Relaxed structures: amorphous Y94Nb6 oxide

A learned potential made each cell by melting and quenching, and DFT then relaxed it at 0 K.

A cell of the glass, with its volume free (Nb2O59Y36), relaxed in r2SCAN+rVV10:
97
Lattice="11.2279 0 0 0 11.2279 0 0 0 11.2279" pbc="T T T"
O 0.821 4.791 0.121
O 8.706 6.665 0.092
O 3.533 4.754 0.473
O 2.805 7.794 0.734
Y 2.027 3.066 0.929
O 6.002 8.512 0.943
Y 8.442 10.319 1.032
Y 5.524 1.319 1.145
Y 0.702 8.745 1.149
Y 9.952 2.193 1.196
Y 10.268 5.538 1.446
O 3.983 10.649 1.399
Y 6.706 6.601 1.548
O 3.781 2.155 2.099
O 6.676 10.976 2.102
Y 2.856 6.321 2.346
O 0.588 6.92 2.274
O 0.786 1.574 2.368
O 9.868 9.262 2.369
O 9.046 0.744 2.531
O 10.201 3.76 2.805
O 8.529 6.026 2.813
Y 5.204 9.436 2.8
Y 2.681 0.435 2.86
O 6.539 2.691 2.927
O 2.298 4.221 2.922
O 5.036 5.626 2.907
O 1.365 9.917 2.92
Y 4.542 3.57 3.545
O 6.706 7.972 3.517
Y 10.706 11.072 3.621
Y 8.84 8.058 3.837
O 3.639 7.924 3.869
Y 7.292 0.742 3.99
Y 8.289 4.134 4.027
Y 0.742 3.154 4.15
O 5.066 11.187 4.232
O 2.277 1.377 4.836
Y 5.361 6.78 4.897
O 8.582 10.234 4.885
Y 1.922 8.845 4.991
O 10.71 1.555 5.211
O 7.013 5.324 5.337
O 0.245 10.165 5.406
O 7.555 2.41 5.506
O 4.562 2.959 5.683
O 9.807 7.525 5.705
O 1.462 4.394 5.774
O 9.658 4.478 5.87
Y 4.144 0.775 5.972
O 4.454 5.593 6.52
O 2.766 10.217 6.491
Y 1.046 0.703 6.646
O 6.276 7.912 6.592
Y 9.796 9.663 6.649
Y 9.363 2.415 6.74
Y 0.152 5.812 6.737
O 1.355 7.647 6.696
Y 6.267 3.796 6.844
Y 8.259 6.46 6.898
Y 3.032 4.049 7.212
O 2.866 1.697 7.743
Y 6.778 9.722 7.723
O 5.397 0.383 7.797
O 8.554 0.162 8.012
O 11.043 2.027 8.11
O 8.628 8.435 8.067
O 0.143 10.366 8.106
O 6.819 5.505 8.211
Y 5.139 6.877 8.318
Y 1.89 9.029 8.328
O 8.121 3.165 8.417
O 1.313 4.956 8.474
O 9.741 5.769 8.606
O 5.187 2.883 8.704
O 3.907 5.094 9.1
Nb 4.001 1.023 9.198
Y 7.153 1.471 9.336
O 3.414 7.835 9.257
O 5.93 8.757 9.294
Y 10.404 0.371 9.604
Y 11.052 3.786 9.573
O 2.979 10.731 9.559
Y 9.777 7.801 9.79
Y 7.94 4.869 9.98
O 0.694 7.812 10.028
Y 2.225 6.211 10.234
O 5.484 0.324 10.366
Nb 4.822 4.081 10.434
O 3.587 2.311 10.615
Y 4.402 9.243 10.819
O 8.627 0.894 10.935
O 0.278 1.966 10.863
O 5.966 5.59 10.852
O 10.177 9.743 10.915
O 6.384 3.007 10.984
O 9.465 3.941 11.2

A cell of the glass, with its volume free (Nb3O63Y37), relaxed in r2SCAN+rVV10:
103
Lattice="11.3114 0 0 0 11.3114 0 0 0 11.3114" pbc="T T T"
Y 10.503 8.386 0.013
O 5.978 4.068 0.264
O 3.25 10.597 0.361
O 8.317 1.311 0.61
O 8.818 4.092 0.556
O 3.435 4.157 0.603
Y 2.701 8.489 0.726
O 4.939 8.104 0.867
O 0.621 9.887 0.89
O 5.186 1.005 1.024
O 8.901 9.95 1.009
O 0.872 7.058 1.123
Nb 2.22 5.491 1.215
Y 7.37 5.717 1.178
Y 10.539 0.193 1.463
O 9.312 7.139 1.47
O 2.589 1.863 1.714
Y 6.958 11.208 1.756
Y 4.835 3.071 1.966
Y 8.536 2.81 2.38
O 1.042 4.556 2.407
Y 3.626 0.007 2.541
O 3.291 6.442 2.472
Y 10.777 6.121 2.742
O 6.749 4.08 2.838
O 2.942 9.188 2.815
O 6.942 7.077 3.067
Y 4.923 8.028 3.098
Y 8.625 8.643 3.061
O 10.569 1.846 3.175
O 5.599 10.124 3.158
Y 1.595 2.555 3.42
O 10.478 10.086 3.383
O 7.832 0.972 3.491
O 9.44 4.52 3.477
O 3.444 3.854 3.62
O 4.864 1.44 3.741
Y 1.126 9.278 3.95
O 1.904 0.28 4.143
O 0.887 7.101 4.29
O 9.505 7.177 4.385
Y 7.815 5.632 4.619
Y 2.682 5.763 4.606
Y 9.512 0.172 4.81
O 7.967 9.916 4.784
Y 10.37 3.273 5.076
Y 6.025 11.259 5.141
Y 4.802 3.057 5.193
O 0.893 4.393 5.225
O 4.242 7.338 5.382
O 6.452 4.382 5.741
O 0.479 1.616 5.912
Y 10.893 6.363 6.04
O 3.805 10.924 6.017
O 1.46 9.626 6.107
Nb 2.034 0.337 6.154
O 9.13 1.924 6.203
O 9.326 4.788 6.24
O 3.656 4.641 6.282
O 5.989 1.757 6.581
O 3.024 2.019 6.572
O 6.035 9.673 6.733
O 7.344 6.824 6.759
Y 8.076 8.938 6.762
Y 5.307 5.938 6.899
O 9.796 10.574 6.875
Y 4.114 9.012 7.136
Y 7.697 3.241 7.208
Y 1.774 3.833 7.275
O 1.264 6.045 7.447
O 9.976 7.732 7.419
Y 10.496 1.239 7.935
Y 0.024 9.354 7.856
O 1.234 0.065 7.993
Y 4.535 2.266 8.27
O 5.866 4.021 8.563
O 4.665 7.139 8.601
O 0.209 3.092 8.691
Y 8.46 6.524 8.775
O 8.615 1.532 9.008
O 8.55 4.321 9.023
O 3.117 3.881 9.115
O 7.874 8.833 9.129
O 4.385 9.944 9.274
Y 1.318 6.455 9.532
O 5.888 1.304 9.694
O 1.255 8.636 9.741
O 10.455 10.372 9.734
O 3.224 1.139 9.815
O 10.387 6.445 9.965
Y 8.339 10.886 10.044
Y 4.715 5.184 10.147
Y 5.868 8.345 10.164
Y 10.335 4.169 10.264
Y 1.393 10.924 10.297
Y 7.391 2.883 10.408
O 6.873 6.418 10.449
Nb 4.725 0.03 10.566
Y 2.043 2.734 10.847
O 3.01 6.525 10.941
O 1.005 4.698 11.01
O 6.373 10.345 11.045
O 0.337 1.343 11.171

A cell of the glass, with its volume free (Nb2O62Y38), relaxed in r2SCAN+rVV10:
102
Lattice="11.3632 0 0 0 11.3632 0 0 0 11.3632" pbc="T T T"
O 4.561 9.056 0.193
O 7.177 0.362 0.318
O 5.445 3.06 0.446
Y 6.845 9.501 0.52
O 10.711 4.367 0.612
O 10.869 7.557 0.557
Y 11.059 9.719 0.84
Y 1.03 6.131 0.947
Y 4.239 7.028 0.9
Y 6.913 4.575 1.036
Y 9.067 1.258 1.357
O 0.775 1.574 1.433
O 2.861 4.746 1.433
O 3.814 0.324 1.645
Y 2.776 2.509 1.8
O 2.406 7.434 1.995
Y 5.827 1.235 2.123
O 7.514 7.981 2.062
O 5.424 5.606 2.248
O 9.853 10.877 2.436
O 7.476 2.783 2.5
O 1.143 10.092 2.571
Y 9.826 4.448 2.656
O 6.701 10.592 2.756
O 4.938 7.985 2.921
Y 3.162 9.551 2.857
O 7.84 5.456 3.135
O 10.087 2.368 3.251
O 4.578 2.655 3.273
Y 0.396 0.613 3.355
Nb 6.53 7.001 3.431
O 0.188 5.421 3.457
Y 3.477 6.071 3.536
Y 8.716 9.351 3.48
O 1.88 2.229 3.863
Y 6.293 3.83 4.214
O 2.711 7.992 4.553
O 3.837 10.783 4.634
O 10.247 8.411 4.695
O 5.426 5.951 4.812
O 7.221 8.127 4.811
O 6.564 1.45 4.928
Y 6.167 10.659 4.901
Y 8.981 1.672 4.986
Y 0.649 7.253 5.015
Y 3.708 1.725 5.126
Y 0.956 3.836 5.117
O 2.552 5.257 5.228
O 8.405 10.725 5.223
O 10.902 0.499 5.469
O 7.926 3.629 5.798
O 4.928 3.469 5.999
O 10.519 3.043 6.174
Y 3.24 9.15 6.263
Y 10.236 9.903 6.35
O 0.115 5.745 6.538
O 1.049 9.253 6.548
O 2.084 2.443 6.567
O 5.472 9.41 6.611
Y 4.108 5.336 6.785
O 4.7 0.978 7.044
Y 6.515 2.418 7.078
Y 9.518 4.76 7.111
Y 7.173 8.042 7.17
Y 0.221 1.536 7.371
O 2.982 7.241 7.55
O 5.61 6.56 7.883
O 8.373 6.417 8.002
O 8.879 9.127 7.957
O 10.714 11.077 8.255
Y 3.374 2.177 8.45
Y 5.49 10.756 8.368
O 7.318 0.747 8.468
O 2.889 4.468 8.54
Y 1.283 6.162 8.507
O 8.343 3.66 8.744
O 1.792 0.742 8.776
O 3.464 9.727 8.779
Y 1.188 9.834 8.754
O 5.493 3.461 8.88
Y 6.864 5.307 9.147
O 0.204 7.969 9.157
O 10.622 5.361 9.267
Y 4.372 7.759 9.272
O 10.825 2.684 9.402
O 6.348 8.978 9.393
Y 8.89 10.791 9.424
O 4.781 0.792 9.871
Y 9.609 7.416 9.907
Y 6.603 1.989 10.258
Nb 9.738 3.984 10.3
Y 3.754 4.357 10.632
O 2.662 6.477 10.559
Y 0.678 1.322 10.684
O 2.678 2.438 10.817
O 8.359 5.539 10.821
O 5.449 5.918 10.765
O 1.323 10.445 10.919
O 8.847 9.232 10.996
Y 3.452 10.932 11
O 10.113 0.3 11.095
O 8.414 2.94 11.34

A cell of the glass, with its volume free (Nb2O59Y36), relaxed in r2SCAN+rVV10:
97
Lattice="11.3834 0 0 0 11.3834 0 0 0 11.3834" pbc="T T T"
O 2.446 8.756 0.103
Y 10.199 4.669 0.185
Y 7.726 7.241 0.238
Y 4.396 7.643 0.206
Y 9.729 10.265 0.232
O 2.583 6.256 0.367
Nb 0.993 7.571 0.563
O 6.508 2.933 0.719
O 3.744 3.222 0.794
O 7.796 0.065 0.907
O 6.192 8.756 0.924
O 9.169 2.925 1.265
Y 2.005 4.467 1.489
O 8.592 5.66 1.567
O 0.167 5.885 1.57
Y 4.851 1.344 1.715
O 5.427 5.881 1.655
O 10.793 11.242 1.826
O 9.04 8.613 1.867
O 0.653 8.352 2.317
Y 7.448 3.959 2.414
Y 9.317 1.204 2.568
O 3.91 7.991 2.558
Y 7.165 9.567 2.741
O 3.088 0.72 2.872
Y 9.931 6.755 3.056
Nb 5.089 6.686 3.339
O 5.67 11.082 3.265
O 5.81 2.422 3.368
O 2.297 3.607 3.513
Y 10.547 9.925 3.639
Y 1.36 1.583 3.831
O 8.413 10.979 3.798
Y 2.16 7.903 4.003
O 6.033 5.058 4.065
O 6.408 7.854 4.051
O 8.439 2.567 4.181
O 3.508 5.985 4.257
O 10.818 0.686 4.362
Y 4.418 3.663 4.443
O 0.452 6.495 4.433
O 8.706 5.749 4.499
Y 3.904 10.823 4.51
Y 6.886 0.91 4.769
O 9.459 8.316 4.776
O 0.753 9.249 5.115
Y 1.526 4.878 5.379
O 2.267 0.562 5.546
Y 7.678 4.22 5.531
O 3.685 8.871 5.455
O 0.64 2.945 5.583
Y 7.724 7.452 5.982
Y 10.053 1.939 6.073
O 5.888 2.908 6.127
Y 10.971 7.524 6.223
O 5.244 11.338 6.235
O 3.289 3.962 6.365
O 8.135 0.773 6.711
Y 0.994 10.498 6.905
O 9.139 3.679 6.985
O 6.701 5.609 7.047
Y 2.182 2.129 7.111
O 1.153 6.201 7.213
O 7.031 9.139 7.222
Y 4.771 9.399 7.349
O 9.31 6.768 7.484
O 0.05 1.001 7.551
O 10.631 9.299 7.735
Y 6.019 1.426 7.788
Y 4.983 4.35 7.758
O 2.764 10.193 8.041
Y 8.608 10.535 8.155
O 4.03 2.085 8.381
Y 8.339 4.874 8.591
O 1.349 3.287 8.733
Y 1.694 5.346 9.135
O 6.539 3.449 9.196
O 7.036 0.332 9.313
Y 10.13 7.74 9.347
O 3.743 4.656 9.544
Y 11.195 1.889 9.634
O 4.747 9.159 9.727
O 9.476 3.352 9.9
O 9.639 0.394 10.003
O 1.604 0.769 10.162
O 8.404 9.039 10.159
Y 2.89 10.433 10.196
Y 2.928 2.427 10.298
O 9.009 6.106 10.275
O 0.284 6.416 10.346
O 6.007 6.43 10.536
Y 7.986 1.94 10.754
Y 6.282 10.336 10.774
O 11.231 8.795 11.009
O 4.491 0.343 11.126
Y 5.356 4.467 11.08
O 0.853 3.462 11.362

A cell of the glass, with its volume free (Nb3O63Y37), relaxed in r2SCAN+rVV10:
103
Lattice="11.4791 0 0 0 11.4791 0 0 0 11.4791" pbc="T T T"
O 4.863 6.897 0.503
O 8.899 10.104 0.519
O 7.918 4.199 0.626
Y 1.168 1.169 0.871
O 5.401 2.508 0.967
Y 10.111 3.554 0.988
Y 4.198 4.759 1.286
O 8.328 7.061 1.347
O 8.831 1.704 1.36
O 11.251 8.257 1.417
O 3.236 0.465 1.575
O 2.306 9.053 1.65
O 6.394 9.415 1.905
O 2.729 3.32 2.019
O 0.091 2.5 2.338
Y 7.151 2.914 2.35
Y 6.303 7.155 2.286
Y 4.273 10.02 2.271
O 0.037 11.109 2.268
O 10.814 5.132 2.466
Nb 0.69 9.422 2.641
Y 8.384 9.756 2.646
O 2.839 6.059 2.711
Y 9.897 6.997 2.796
O 5.798 4.999 2.867
Y 1.222 4.393 3.188
Y 9.984 1.189 3.322
Y 3.661 1.754 3.341
O 4.521 8.136 3.517
O 8.051 0.066 3.655
O 8.88 3.059 3.745
O 7.801 7.919 3.78
O 10.644 8.917 3.818
O 5.746 2.356 3.935
O 4.637 11.235 4.089
Nb 3.046 7.159 4.211
O 1.829 8.996 4.26
O 2.047 0.705 4.401
O 1.318 6.407 4.848
Y 5.416 4.292 4.974
O 9.929 6.483 5.033
Y 6.521 0.604 5.142
Y 9.839 4.347 5.137
O 10.685 0.639 5.279
O 3.367 3.228 5.333
O 0.533 3.826 5.257
O 3.939 6.028 5.399
Y 3.083 10.747 5.62
O 7.399 5.075 5.763
Y 7.956 7.233 5.752
Y 11.419 7.99 5.762
Y 0.899 1.758 5.9
O 3.216 8.615 6.525
O 6.241 2.473 6.601
Y 2.116 5.002 6.573
O 7.99 0.109 6.746
O 9.46 8.687 6.721
O 5.083 11.279 6.836
Y 10.009 11.024 7.044
O 2.465 0.879 7.153
O 9.69 3.906 7.22
Y 4.192 2.178 7.279
O 0.721 9.714 7.305
O 6.619 7.695 7.433
Y 7.63 3.828 7.589
O 1.131 6.919 7.568
Y 5.059 9.185 7.774
O 3.751 4.276 7.928
O 11.298 1.213 7.96
Nb 2.075 8.615 8.15
Y 6.807 0.579 8.486
O 1.017 4.234 8.549
Y 8.348 8.621 8.655
O 3.002 10.157 8.797
Y 10.612 3.047 9.013
O 6.599 9.985 9.006
Y 1.442 0.243 9.078
O 3.821 7.708 9.087
O 5.109 1.907 9.285
O 8.303 2.228 9.259
O 9.498 10.461 9.27
O 7.186 4.966 9.368
Y 0.383 6.159 9.653
Y 5.45 6.325 9.66
Y 2.833 3.865 9.847
O 9.937 7.475 9.808
O 1.214 8.283 9.943
O 7.088 7.653 10.297
O 2.46 1.702 10.452
Y 6.586 3.123 10.641
O 10.372 4.785 10.559
O 4.792 4.481 10.664
O 6.811 0.473 10.866
O 2.2 5.739 10.912
Y 8.535 6.055 10.903
Y 10.753 9.274 10.904
O 0.519 11.012 10.938
Y 9.111 0.626 10.966
O 10.908 2.061 10.998
Y 4.455 0.796 11.218
Y 6.663 9.688 11.218
Y 3.036 7.967 11.29
O 4.494 9.999 11.465

A cell of the glass, with its volume free (Nb2O62Y38), relaxed in r2SCAN+rVV10:
102
Lattice="11.3376 0 0 0 11.3376 0 0 0 11.3376" pbc="T T T"
O 8.749 2.198 0.01
O 3.346 0.386 0.246
O 7.339 10.882 0.151
O 5.852 2.005 0.382
Y 3.695 2.74 0.642
Y 6.928 3.957 0.618
O 9.956 9.937 0.624
O 1.59 9.305 0.755
Y 4.467 6.209 0.868
O 5.977 8.484 1.011
O 8.754 5.204 1.127
Y 10.17 3.475 1.192
Y 1.42 7.164 1.358
Y 4.147 9.828 1.435
Y 8.174 9.204 1.472
Y 1.458 0.124 1.659
Y 7.176 1.052 1.873
O 0.164 2.002 2.107
O 6.11 5.414 2.114
O 3.473 7.751 2.1
O 3.349 4.524 2.164
O 0.333 4.904 2.348
O 2.923 1.776 2.54
O 5.752 10.933 2.679
O 8.649 2.533 2.828
O 10.043 7.198 2.764
O 8.601 10.88 3.014
Y 7.937 6.106 3.082
O 3.057 10.444 3.221
O 5.885 2.63 3.281
Y 1.678 3.273 3.413
O 7.711 8.207 3.454
O 0.347 10.756 3.47
Y 10.204 1.025 3.643
O 1.104 7.354 3.594
Y 4.82 4.567 3.83
Y 4.442 0.91 3.943
Nb 11.046 5.938 3.87
Y 3.106 8.39 4.223
Y 10.815 8.959 4.18
O 9.431 4.975 4.353
Y 7.012 10.034 4.399
Y 7.517 2.784 4.845
O 0.687 1.825 4.945
O 3.785 6.302 4.928
O 6.772 5.209 4.988
O 0.751 4.704 5.068
O 5.163 9.012 5.06
O 6.411 0.791 5.336
O 3.494 3.347 5.282
O 9.3 1.689 5.531
O 10.507 7.144 5.544
O 1.554 8.98 5.676
Y 1.454 11.182 5.719
O 3.628 0.331 5.902
O 10.625 10.22 6.056
Y 5.391 7.078 6.242
Y 10.983 3.083 6.383
Y 2.49 5.177 6.412
Y 8.766 5.927 6.435
O 7.63 9.83 6.57
Y 5.305 10.412 6.964
Y 9.155 0.127 7.108
O 9.011 3.97 7.092
Y 3.611 2.053 7.307
Y 0.224 8.22 7.31
O 7.09 6.74 7.565
O 4.435 8.559 7.566
O 4.176 5.767 7.7
O 1.507 3.604 7.779
O 1.848 0.774 7.953
O 1.505 6.492 7.956
O 10.406 1.787 8.147
O 9.785 7.012 8.289
Y 8.207 8.584 8.31
O 5.416 2.781 8.46
O 4.406 0.284 8.577
O 7.956 0.998 8.859
O 1.56 9.066 8.937
O 9.841 9.984 8.896
Y 5.679 4.868 8.974
Y 3.257 7.535 8.993
Y 8.812 3.039 9.077
O 6.476 9.837 9.081
Y 0.799 2.02 9.396
Y 2.689 10.817 9.68
Y 6.047 0.853 9.848
Y 1.181 5.154 9.775
O 7.646 4.675 9.946
O 5.326 6.925 10.052
O 10.566 4.096 10.203
Y 9.282 6.148 10.451
Nb 6.014 8.602 10.464
O 4.184 9.275 10.492
Y 9.325 0.141 10.558
O 0.503 0.228 10.646
O 2.061 3.289 10.643
O 7.965 7.994 10.563
Y 0.031 9.148 10.56
O 2.618 6.38 10.92
O 5.001 4.417 11.024
O 11.272 6.929 10.971
